Relaxed structures from a DFT study of F at the Σ5 (001) twist grain boundary in fcc Rh

They can include metastable forms and reference structures, such as a clean host or a free molecule. Learned potentials proposed many of the starting structures, and made any amorphous part.

A periodic cell (FRh149), relaxed in r2SCAN with the first 20 atoms held:
150
Lattice="6.0093 6.0093 0 -6.0093 6.0093 0 -1.7949 2.9904 29.013" pbc="T T T"
Rh 1.199 3.612 0.053
Rh 1.199 9.621 0.053
Rh -1.803 6.61 1.849
Rh 4.206 6.611 1.849
Rh 0.623 1.818 2.097
Rh -0.586 4.186 2.097
Rh -4.228 5.393 2.096
Rh 1.781 5.392 2.096
Rh 0.623 7.827 2.097
Rh -3.02 9.035 2.098
Rh 2.989 9.035 2.098
Rh -0.586 10.195 2.097
Rh -1.814 4.178 28.816
Rh -4.18 5.386 28.814
Rh -3.021 7.82 28.818
Rh 2.988 7.82 28.818
Rh -5.389 9.029 28.817
Rh 0.62 9.029 28.817
Rh -1.814 10.187 28.816
Rh -4.18 11.394 28.814
Rh -1.202 2.393 3.916
Rh -2.399 4.823 3.919
Rh 3.613 4.825 3.918
Rh -0.012 6.016 3.918
Rh -3.591 7.21 3.914
Rh 2.417 7.209 3.913
Rh -1.203 8.405 3.916
Rh -0.008 12.024 3.918
Rh 1.206 3.611 3.957
Rh 1.204 9.617 3.956
Rh 0.606 1.801 5.831
Rh -0.603 4.214 5.831
Rh -4.198 5.42 5.832
Rh 1.811 5.423 5.835
Rh -1.799 6.617 5.832
Rh 4.213 6.617 5.829
Rh 0.601 7.811 5.831
Rh -2.991 9.022 5.828
Rh 3.016 9.017 5.831
Rh -0.601 10.226 5.832
Rh -1.185 2.411 7.729
Rh 1.205 3.617 7.734
Rh -2.402 4.81 7.729
Rh 0.007 6.019 7.73
Rh -3.593 7.227 7.728
Rh 2.419 7.228 7.729
Rh -1.199 8.428 7.734
Rh 1.201 9.612 7.74
Rh -2.399 10.836 7.738
Rh 0.018 12.025 7.739
Rh -0.584 4.224 9.646
Rh -4.203 5.428 9.629
Rh 1.811 5.421 9.637
Rh -1.795 6.613 9.624
Rh 4.212 6.621 9.636
Rh -5.393 7.832 9.64
Rh 0.622 7.821 9.631
Rh -3.001 9.03 9.628
Rh 3.013 9.027 9.635
Rh -0.59 10.241 9.633
Rh -1.179 2.452 11.53
Rh -2.408 4.823 11.501
Rh 0.032 6.016 11.529
Rh -3.604 7.212 11.534
Rh 2.421 7.21 11.545
Rh -1.193 8.424 11.491
Rh 1.215 9.645 11.534
Rh -2.409 10.832 11.544
Rh 0.024 12.044 11.548
Rh 1.2 3.644 11.577
Rh -2.961 8.971 13.347
Rh 3.032 9.026 13.349
Rh -1.779 6.637 13.357
Rh 4.247 6.659 13.367
Rh 0.611 7.848 13.351
Rh -5.422 7.867 13.364
Rh -0.611 10.206 13.353
Rh -4.216 5.421 13.591
Rh 1.875 5.428 13.578
F -0.949 4.586 13.765
Rh -1.199 8.4 15.411
Rh -1.224 2.317 15.461
Rh 0.06 4.787 15.577
Rh 1.221 7.175 15.637
Rh -3.633 9.588 15.632
Rh 2.379 9.611 15.643
Rh -2.455 5.998 15.662
Rh -4.811 7.168 15.654
Rh 0.011 10.814 15.657
Rh -2.427 11.962 15.654
Rh -1.807 4.165 17.451
Rh -4.213 5.382 17.51
Rh 1.757 5.366 17.471
Rh -0.612 6.591 17.454
Rh -3.003 7.797 17.477
Rh 3 7.787 17.474
Rh -5.438 8.987 17.46
Rh 0.582 8.983 17.472
Rh -1.812 10.175 17.468
Rh -0.615 12.601 17.483
Rh -1.21 2.382 19.383
Rh -0.019 4.782 19.378
Rh -2.4 5.987 19.379
Rh -4.818 7.197 19.386
Rh 1.193 7.188 19.376
Rh -1.207 8.384 19.376
Rh -3.616 9.589 19.376
Rh 2.4 9.584 19.379
Rh -0.019 10.794 19.378
Rh -2.409 11.995 19.381
Rh -1.814 4.186 21.28
Rh -4.212 5.39 21.28
Rh 1.797 5.39 21.283
Rh -0.6 6.589 21.285
Rh -3.008 7.787 21.276
Rh 2.998 7.785 21.278
Rh -5.416 9.002 21.28
Rh 0.596 8.997 21.274
Rh -1.814 10.193 21.277
Rh -0.601 12.6 21.285
Rh 0.002 4.791 23.184
Rh -2.407 5.988 23.183
Rh -4.813 7.2 23.181
Rh 1.199 7.2 23.184
Rh -7.221 8.396 23.179
Rh -1.21 8.396 23.178
Rh -3.608 9.596 23.18
Rh 2.401 9.597 23.18
Rh 0.003 10.798 23.181
Rh -2.405 11.996 23.183
Rh -1.795 4.194 25.082
Rh -4.21 5.402 25.081
Rh -0.604 6.597 25.08
Rh -3.004 7.791 25.08
Rh 3.006 7.791 25.082
Rh -5.417 8.997 25.082
Rh 0.593 8.997 25.083
Rh -1.794 10.203 25.081
Rh -4.21 11.412 25.082
Rh -0.603 12.605 25.08
Rh -0.002 4.81 26.997
Rh -2.39 6.003 26.995
Rh -4.818 7.196 26.996
Rh 1.19 7.196 26.997
Rh -7.205 8.389 26.999
Rh -1.196 8.389 26.999
Rh -3.604 9.604 26.958
Rh 2.407 9.604 26.959
Rh -0.001 10.82 26.997
Rh -2.389 12.012 26.995

A periodic cell (FRh149), relaxed in r2SCAN with the first 20 atoms held:
150
Lattice="6.0093 6.0093 0 -6.0093 6.0093 0 -1.7949 2.9904 29.013" pbc="T T T"
Rh 1.199 3.612 0.053
Rh 1.199 9.621 0.053
Rh -1.803 6.61 1.849
Rh 4.206 6.611 1.849
Rh 0.623 1.818 2.097
Rh -0.586 4.186 2.097
Rh -4.228 5.393 2.096
Rh 1.781 5.392 2.096
Rh 0.623 7.827 2.097
Rh -3.02 9.035 2.098
Rh 2.989 9.035 2.098
Rh -0.586 10.195 2.097
Rh -1.814 4.178 28.816
Rh -4.18 5.386 28.814
Rh -3.021 7.82 28.818
Rh 2.988 7.82 28.818
Rh -5.389 9.029 28.817
Rh 0.62 9.029 28.817
Rh -1.814 10.187 28.816
Rh -4.18 11.394 28.814
Rh -1.201 2.395 3.917
Rh -2.395 4.824 3.917
Rh 3.613 4.824 3.917
Rh -0.007 6.016 3.918
Rh -3.591 7.208 3.918
Rh 2.42 7.21 3.917
Rh -1.202 8.404 3.916
Rh -0.008 12.025 3.919
Rh 1.208 3.608 3.956
Rh 1.207 9.619 3.956
Rh 0.608 1.801 5.833
Rh -0.598 4.216 5.831
Rh -4.196 5.422 5.836
Rh 1.816 5.422 5.834
Rh -1.794 6.615 5.83
Rh 4.216 6.617 5.832
Rh 0.609 7.81 5.829
Rh -2.989 9.016 5.83
Rh 3.023 9.018 5.83
Rh -0.6 10.224 5.83
Rh -1.182 2.417 7.737
Rh 1.211 3.618 7.733
Rh -2.397 4.813 7.735
Rh 0.013 6.019 7.731
Rh -3.585 7.227 7.733
Rh 2.423 7.225 7.733
Rh -1.181 8.422 7.729
Rh 1.212 9.621 7.731
Rh -2.398 10.819 7.733
Rh 0.009 12.023 7.734
Rh -0.581 4.229 9.636
Rh -4.19 5.419 9.632
Rh 1.815 5.427 9.636
Rh -1.782 6.618 9.635
Rh 4.22 6.616 9.629
Rh -5.381 7.82 9.631
Rh 0.627 7.819 9.639
Rh -2.989 9.025 9.636
Rh 3.009 9.03 9.64
Rh -0.581 10.229 9.637
Rh -1.184 2.418 11.506
Rh 1.224 3.622 11.532
Rh -2.39 4.833 11.544
Rh -3.589 7.204 11.536
Rh -1.153 8.418 11.528
Rh -2.394 10.836 11.526
Rh 0.031 12.033 11.535
Rh 0.041 6.029 11.578
Rh 2.413 7.222 11.561
Rh 1.222 9.634 11.56
Rh -2.956 8.98 13.347
Rh -0.592 4.201 13.372
Rh -1.762 6.637 13.373
Rh 4.242 6.652 13.37
Rh -5.402 7.848 13.367
Rh 3.053 9.022 13.361
Rh -0.624 10.256 13.359
Rh 1.906 5.297 13.518
Rh 0.576 7.981 13.494
Rh -4.193 5.433 13.6
F 1.184 6.718 15.023
Rh -1.212 2.399 15.421
Rh -1.274 8.407 15.446
Rh 2.329 9.6 15.634
Rh -0.017 4.793 15.702
Rh -2.437 5.962 15.653
Rh -4.806 7.17 15.662
Rh -3.66 9.613 15.65
Rh -0.004 10.81 15.674
Rh -2.398 11.969 15.656
Rh 0.575 8.957 17.443
Rh -1.837 4.16 17.465
Rh -4.224 5.379 17.513
Rh 1.785 5.409 17.505
Rh -0.617 6.615 17.464
Rh -3.005 7.792 17.478
Rh 2.978 7.781 17.454
Rh -5.44 8.988 17.483
Rh -1.818 10.174 17.475
Rh -0.625 12.613 17.479
Rh -1.218 2.383 19.383
Rh -0.028 4.793 19.374
Rh -2.419 5.987 19.387
Rh -4.828 7.196 19.386
Rh 1.184 7.2 19.367
Rh -1.211 8.39 19.383
Rh -3.616 9.59 19.378
Rh 2.39 9.577 19.373
Rh -0.025 10.79 19.379
Rh -2.419 12.003 19.377
Rh -1.819 4.188 21.281
Rh -4.208 5.391 21.276
Rh 1.787 5.391 21.281
Rh -0.608 6.594 21.283
Rh -3.02 7.801 21.274
Rh 2.992 7.787 21.28
Rh -5.434 8.998 21.271
Rh 0.588 9.001 21.281
Rh -1.82 10.199 21.281
Rh -0.606 12.59 21.279
Rh -0.005 4.79 23.182
Rh -2.41 5.99 23.184
Rh -4.815 7.202 23.18
Rh 1.192 7.202 23.181
Rh -7.226 8.394 23.18
Rh -1.218 8.399 23.178
Rh -3.617 9.599 23.18
Rh 2.396 9.599 23.18
Rh -0.001 10.802 23.183
Rh -2.411 11.996 23.181
Rh -1.798 4.195 25.085
Rh -4.212 5.404 25.082
Rh -0.607 6.599 25.079
Rh -3.008 7.793 25.079
Rh 3.003 7.79 25.079
Rh -5.421 8.997 25.082
Rh 0.59 8.999 25.081
Rh -1.799 10.205 25.086
Rh -4.215 11.412 25.08
Rh -0.606 12.606 25.079
Rh -0.003 4.811 26.998
Rh -2.392 6.003 26.995
Rh -4.821 7.198 26.998
Rh 1.189 7.197 26.997
Rh -7.208 8.39 26.997
Rh -1.198 8.389 26.998
Rh -3.605 9.604 26.958
Rh 2.403 9.604 26.959
Rh -0.003 10.82 26.995
Rh -2.392 12.013 26.996

A periodic cell (FRh149), relaxed in r2SCAN with the first 20 atoms held:
150
Lattice="6.0093 6.0093 0 -6.0093 6.0093 0 -1.7949 2.9904 29.013" pbc="T T T"
Rh 1.199 3.612 0.053
Rh 1.199 9.621 0.053
Rh -1.803 6.61 1.849
Rh 4.206 6.611 1.849
Rh 0.623 1.818 2.097
Rh -0.586 4.186 2.097
Rh -4.228 5.393 2.096
Rh 1.781 5.392 2.096
Rh 0.623 7.827 2.097
Rh -3.02 9.035 2.098
Rh 2.989 9.035 2.098
Rh -0.586 10.195 2.097
Rh -1.814 4.178 28.816
Rh -4.18 5.386 28.814
Rh -3.021 7.82 28.818
Rh 2.988 7.82 28.818
Rh -5.389 9.029 28.817
Rh 0.62 9.029 28.817
Rh -1.814 10.187 28.816
Rh -4.18 11.394 28.814
Rh -1.2 2.388 3.916
Rh -2.397 4.817 3.92
Rh 3.614 4.82 3.918
Rh -0.01 6.011 3.919
Rh -3.59 7.203 3.914
Rh 2.419 7.205 3.913
Rh -1.203 8.399 3.916
Rh -0.008 12.018 3.918
Rh 1.207 3.606 3.956
Rh 1.205 9.612 3.956
Rh 0.61 1.79 5.831
Rh -0.6 4.204 5.831
Rh -4.196 5.408 5.833
Rh 1.815 5.414 5.835
Rh -1.796 6.606 5.831
Rh 4.218 6.606 5.831
Rh 0.604 7.801 5.83
Rh -2.99 9.01 5.827
Rh 3.02 9.006 5.831
Rh -0.601 10.213 5.833
Rh -1.181 2.398 7.729
Rh 1.208 3.601 7.734
Rh -2.398 4.796 7.73
Rh 0.011 6.003 7.73
Rh -3.589 7.211 7.729
Rh 2.421 7.213 7.73
Rh -1.195 8.407 7.735
Rh 1.206 9.597 7.74
Rh -2.396 10.819 7.736
Rh 0.023 12.009 7.739
Rh -0.584 4.209 9.648
Rh -4.191 5.403 9.632
Rh 1.811 5.399 9.633
Rh -1.791 6.586 9.635
Rh 4.215 6.598 9.63
Rh -5.384 7.811 9.639
Rh 0.622 7.798 9.634
Rh -2.991 9.004 9.625
Rh 3.019 9.011 9.637
Rh -0.583 10.215 9.628
Rh -1.184 2.417 11.507
Rh -3.574 7.177 11.546
Rh 2.415 7.181 11.537
Rh -1.189 8.397 11.498
Rh 1.224 9.622 11.535
Rh -2.403 10.81 11.532
Rh 0.03 12.007 11.529
Rh 1.215 3.623 11.55
Rh -2.374 4.793 11.556
Rh 0.022 5.968 11.57
Rh -5.392 7.808 13.312
Rh 0.604 7.823 13.342
Rh 3.001 8.98 13.348
Rh -0.605 10.191 13.349
Rh -1.734 6.613 13.379
Rh 4.254 6.621 13.361
Rh -2.973 8.983 13.355
Rh -4.197 5.414 13.592
Rh 1.87 5.415 13.567
F -0.601 3.725 13.998
Rh -1.213 8.432 15.412
Rh -1.301 2.283 15.491
Rh 0.031 4.966 15.529
Rh -2.446 6.01 15.65
Rh -4.814 7.195 15.638
Rh -3.646 9.634 15.639
Rh 2.368 9.648 15.64
Rh -0.004 10.842 15.649
Rh 1.227 7.24 15.65
Rh -2.448 11.978 15.665
Rh -1.811 4.209 17.449
Rh -5.447 9.024 17.436
Rh -4.223 5.415 17.505
Rh 1.756 5.405 17.485
Rh -0.62 6.625 17.455
Rh -3.014 7.83 17.468
Rh 2.998 7.823 17.486
Rh 0.573 9.018 17.478
Rh -1.818 10.202 17.475
Rh -0.621 12.629 17.481
Rh -1.212 2.415 19.378
Rh -0.026 4.807 19.375
Rh -2.407 6.019 19.375
Rh -4.828 7.226 19.378
Rh 1.183 7.217 19.379
Rh -1.216 8.415 19.384
Rh -3.625 9.615 19.373
Rh 2.393 9.614 19.38
Rh -0.028 10.818 19.383
Rh -2.417 12.024 19.379
Rh -1.82 4.209 21.279
Rh -4.219 5.416 21.273
Rh 1.79 5.412 21.281
Rh -0.609 6.61 21.288
Rh -3.016 7.81 21.275
Rh 2.994 7.807 21.278
Rh -5.422 9.023 21.28
Rh 0.592 9.018 21.277
Rh -1.821 10.219 21.278
Rh -0.608 12.625 21.286
Rh -0.002 4.807 23.184
Rh -2.413 6.004 23.183
Rh -4.817 7.218 23.182
Rh 1.194 7.218 23.183
Rh -7.227 8.413 23.179
Rh -1.215 8.413 23.178
Rh -3.613 9.614 23.18
Rh 2.395 9.616 23.179
Rh -0.001 10.817 23.18
Rh -2.41 12.012 23.183
Rh -1.799 4.206 25.082
Rh -4.213 5.414 25.081
Rh -0.606 6.609 25.079
Rh -3.008 7.803 25.081
Rh 3.003 7.802 25.081
Rh -5.421 9.009 25.083
Rh 0.589 9.01 25.082
Rh -1.798 10.214 25.082
Rh -4.213 11.424 25.082
Rh -0.606 12.617 25.08
Rh -0.004 4.817 26.997
Rh -2.392 6.009 26.995
Rh -4.82 7.202 26.996
Rh 1.189 7.202 26.997
Rh -7.207 8.395 26.998
Rh -1.198 8.395 26.997
Rh -3.605 9.609 26.958
Rh 2.404 9.61 26.958
Rh -0.003 10.826 26.998
Rh -2.392 12.018 26.995

A slab (FRh150), relaxed in r2SCAN with the first 20 atoms held:
151
Lattice="6.0093 6.0093 0 -6.0093 6.0093 0 0 0 39.71" pbc="T T F"
Rh 0.605 3.029 19.661
Rh -1.831 4.188 19.656
Rh 4.178 4.187 19.656
Rh -4.195 5.39 19.652
Rh 1.814 5.39 19.652
Rh -3.036 7.826 19.664
Rh 2.973 7.825 19.664
Rh 0.605 9.038 19.661
Rh -0.605 6.606 19.913
Rh 5.404 6.606 19.913
Rh -3.582 3.59 21.702
Rh 2.427 3.589 21.702
Rh -1.147 4.804 21.945
Rh -2.357 7.175 21.948
Rh 3.652 7.175 21.948
Rh -1.147 10.813 21.945
Rh 0.012 2.368 21.956
Rh -4.791 6.016 21.954
Rh 1.218 6.016 21.954
Rh 0.012 8.377 21.956
F -3.616 6.605 4.888
Rh 1.132 1.23 6.427
Rh -2.35 5.979 6.427
Rh -1.222 2.403 6.493
Rh 2.395 3.635 6.499
Rh 0.003 4.805 6.493
Rh 3.591 6.014 6.496
Rh 1.199 7.204 6.496
Rh -1.193 8.426 6.5
Rh 2.396 9.583 6.499
Rh -0.026 10.801 6.5
Rh -0.593 0.603 8.302
Rh 0.597 2.988 8.301
Rh -1.817 4.22 8.301
Rh 4.197 4.212 8.322
Rh -4.215 5.404 8.303
Rh 1.788 5.407 8.328
Rh -0.627 6.606 8.301
Rh -3.014 7.814 8.303
Rh 3.001 7.811 8.328
Rh 0.594 9.006 8.322
Rh 1.196 1.198 10.215
Rh -1.204 2.4 10.219
Rh 2.393 3.6 10.211
Rh -0.016 4.809 10.219
Rh -2.415 6.01 10.215
Rh 3.595 6.01 10.223
Rh 1.195 7.208 10.223
Rh -1.212 8.408 10.214
Rh 2.396 9.618 10.211
Rh -0.008 10.819 10.214
Rh 0.591 3.004 12.125
Rh -1.811 4.205 12.125
Rh 4.201 4.203 12.123
Rh -4.215 5.409 12.126
Rh 1.794 5.404 12.123
Rh -0.61 6.609 12.13
Rh 5.4 6.609 12.13
Rh -3.014 7.809 12.126
Rh 2.995 7.814 12.123
Rh 0.589 9.014 12.123
Rh 1.192 1.207 14.024
Rh -1.219 2.402 14.023
Rh 2.395 3.603 14.022
Rh -0.001 4.807 14.023
Rh -2.413 6.001 14.024
Rh 3.596 6 14.024
Rh 1.193 7.218 14.024
Rh -1.216 8.411 14.023
Rh 2.393 9.615 14.022
Rh -0.004 10.817 14.023
Rh 0.583 3.001 15.922
Rh -1.805 4.207 15.922
Rh 4.205 4.207 15.923
Rh -4.219 5.416 15.924
Rh 1.792 5.416 15.923
Rh -0.61 6.609 15.921
Rh 5.398 6.61 15.921
Rh -3.011 7.803 15.923
Rh 2.997 7.803 15.923
Rh 0.583 9.01 15.923
Rh 1.179 1.197 17.841
Rh -1.207 2.391 17.839
Rh 2.393 3.603 17.8
Rh -0.014 4.819 17.836
Rh -2.4 6.013 17.839
Rh 3.61 6.014 17.839
Rh 1.179 7.206 17.842
Rh -1.208 8.4 17.839
Rh 2.393 9.613 17.8
Rh -0.014 10.828 17.837
Rh -0.57 0.582 23.809
Rh -1.785 2.991 23.771
Rh 0.644 4.186 23.772
Rh -2.976 5.379 23.771
Rh 3.033 5.38 23.77
Rh -0.57 6.591 23.81
Rh -4.171 7.808 23.774
Rh 1.838 7.808 23.774
Rh -1.785 9.001 23.771
Rh 0.644 10.195 23.772
Rh 0.032 2.394 25.685
Rh -3.574 3.589 25.686
Rh 2.436 3.589 25.686
Rh -1.173 4.783 25.685
Rh -4.769 5.99 25.685
Rh 1.241 5.99 25.685
Rh -2.38 7.196 25.685
Rh 3.63 7.196 25.685
Rh 0.032 8.404 25.685
Rh -1.173 10.792 25.685
Rh -0.57 0.584 27.584
Rh -1.772 2.981 27.581
Rh 0.632 4.195 27.581
Rh -2.968 5.391 27.581
Rh 3.041 5.391 27.581
Rh -0.57 6.593 27.584
Rh -4.181 7.795 27.581
Rh 1.828 7.795 27.581
Rh -1.772 8.991 27.581
Rh 0.632 10.204 27.581
Rh 0.031 2.387 29.493
Rh -3.575 3.588 29.489
Rh 2.435 3.588 29.489
Rh -1.171 4.79 29.493
Rh -4.776 5.992 29.493
Rh 1.234 5.992 29.493
Rh -2.374 7.194 29.493
Rh 3.636 7.194 29.493
Rh 0.031 8.396 29.493
Rh -1.171 10.799 29.493
Rh -0.57 0.584 31.399
Rh -1.772 2.989 31.396
Rh 0.632 4.188 31.396
Rh -2.975 5.391 31.397
Rh 3.035 5.391 31.397
Rh -0.57 6.593 31.399
Rh -4.174 7.795 31.397
Rh 1.835 7.795 31.397
Rh -1.772 8.998 31.396
Rh 0.632 10.197 31.396
Rh 0.031 2.387 33.218
Rh -3.575 3.588 33.219
Rh 2.435 3.588 33.219
Rh -1.171 4.79 33.218
Rh -4.777 5.992 33.218
Rh 1.232 5.992 33.218
Rh -2.372 7.194 33.218
Rh 3.637 7.194 33.218
Rh 0.031 8.396 33.218
Rh -1.171 10.799 33.218

A slab (FRh150), relaxed in r2SCAN with the first 20 atoms held:
151
Lattice="6.0093 6.0093 0 -6.0093 6.0093 0 0 0 39.71" pbc="T T F"
Rh 0.605 3.029 19.661
Rh -1.831 4.188 19.656
Rh 4.178 4.187 19.656
Rh -4.195 5.39 19.652
Rh 1.814 5.39 19.652
Rh -3.036 7.826 19.664
Rh 2.973 7.825 19.664
Rh 0.605 9.038 19.661
Rh -0.605 6.606 19.913
Rh 5.404 6.606 19.913
Rh -3.582 3.59 21.702
Rh 2.427 3.589 21.702
Rh -1.147 4.804 21.945
Rh -2.357 7.175 21.948
Rh 3.652 7.175 21.948
Rh -1.147 10.813 21.945
Rh 0.012 2.368 21.956
Rh -4.791 6.016 21.954
Rh 1.218 6.016 21.954
Rh 0.012 8.377 21.956
F 0.595 6.008 4.882
Rh -0.036 4.749 6.428
Rh 1.22 7.268 6.428
Rh 1.187 1.194 6.497
Rh -1.211 2.392 6.488
Rh -3.615 3.616 6.489
Rh 2.408 3.587 6.5
Rh -2.442 6.009 6.501
Rh 3.626 6.008 6.501
Rh -1.225 8.429 6.499
Rh -0.004 10.822 6.496
Rh 0.588 3.021 8.302
Rh -1.799 4.211 8.299
Rh 4.201 4.207 8.323
Rh -4.218 5.401 8.326
Rh 1.796 5.407 8.303
Rh -0.612 6.609 8.303
Rh 5.4 6.615 8.325
Rh -3.019 7.81 8.323
Rh 2.982 7.807 8.3
Rh 0.596 8.995 8.303
Rh 1.191 1.198 10.224
Rh -1.208 2.409 10.219
Rh 2.389 3.607 10.212
Rh -0.01 4.81 10.215
Rh -2.409 6.006 10.212
Rh 3.594 6.013 10.211
Rh 1.192 7.206 10.215
Rh -1.206 8.41 10.214
Rh 2.392 9.608 10.217
Rh -0.009 10.817 10.224
Rh 0.591 3.004 12.125
Rh -1.811 4.205 12.126
Rh 4.195 4.203 12.122
Rh -4.212 5.409 12.123
Rh 1.793 5.41 12.126
Rh -0.61 6.609 12.13
Rh 5.395 6.608 12.128
Rh -3.012 7.813 12.122
Rh 2.995 7.811 12.125
Rh 0.59 9.013 12.126
Rh 1.194 1.207 14.024
Rh -1.217 2.4 14.023
Rh 2.392 3.604 14.02
Rh -0.004 4.807 14.025
Rh -2.412 6.003 14.025
Rh 3.594 6.001 14.025
Rh 1.193 7.217 14.024
Rh -1.217 8.413 14.023
Rh 2.393 9.617 14.019
Rh -0.005 10.817 14.024
Rh 0.582 3.001 15.922
Rh -1.805 4.207 15.921
Rh 4.205 4.207 15.922
Rh -4.218 5.416 15.923
Rh 1.791 5.415 15.924
Rh -0.611 6.611 15.922
Rh 5.398 6.61 15.921
Rh -3.012 7.804 15.924
Rh 2.997 7.804 15.923
Rh 0.583 9.011 15.922
Rh 1.178 1.198 17.842
Rh -1.208 2.392 17.839
Rh 2.393 3.603 17.8
Rh -0.014 4.819 17.837
Rh -2.4 6.013 17.839
Rh 3.61 6.013 17.839
Rh 1.179 7.207 17.841
Rh -1.208 8.4 17.84
Rh 2.393 9.612 17.799
Rh -0.014 10.829 17.837
Rh -0.57 0.582 23.81
Rh -1.785 2.991 23.771
Rh 0.644 4.186 23.772
Rh -2.976 5.38 23.771
Rh 3.033 5.38 23.77
Rh -0.57 6.592 23.81
Rh -4.171 7.808 23.774
Rh 1.838 7.809 23.774
Rh -1.785 9.001 23.771
Rh 0.644 10.196 23.772
Rh 0.032 2.395 25.685
Rh -3.574 3.589 25.686
Rh 2.436 3.589 25.686
Rh -1.173 4.783 25.685
Rh -4.769 5.99 25.685
Rh 1.241 5.99 25.685
Rh -2.38 7.196 25.686
Rh 3.63 7.196 25.686
Rh 0.032 8.404 25.685
Rh -1.173 10.792 25.685
Rh -0.57 0.584 27.584
Rh -1.772 2.982 27.581
Rh 0.632 4.195 27.581
Rh -2.968 5.391 27.581
Rh 3.041 5.391 27.581
Rh -0.57 6.593 27.584
Rh -4.181 7.795 27.581
Rh 1.828 7.795 27.581
Rh -1.772 8.991 27.581
Rh 0.632 10.205 27.581
Rh 0.031 2.387 29.493
Rh -3.574 3.589 29.489
Rh 2.435 3.589 29.489
Rh -1.171 4.79 29.493
Rh -4.775 5.992 29.493
Rh 1.234 5.992 29.493
Rh -2.373 7.194 29.493
Rh 3.636 7.194 29.493
Rh 0.031 8.396 29.493
Rh -1.171 10.799 29.493
Rh -0.57 0.584 31.399
Rh -1.772 2.989 31.397
Rh 0.632 4.188 31.397
Rh -2.975 5.391 31.397
Rh 3.035 5.391 31.397
Rh -0.57 6.593 31.399
Rh -4.174 7.795 31.397
Rh 1.835 7.795 31.397
Rh -1.772 8.998 31.397
Rh 0.632 10.198 31.397
Rh 0.031 2.387 33.219
Rh -3.575 3.589 33.22
Rh 2.435 3.589 33.22
Rh -1.171 4.79 33.219
Rh -4.777 5.992 33.219
Rh 1.232 5.992 33.219
Rh -2.372 7.195 33.219
Rh 3.637 7.195 33.219
Rh 0.031 8.396 33.219
Rh -1.171 10.8 33.219
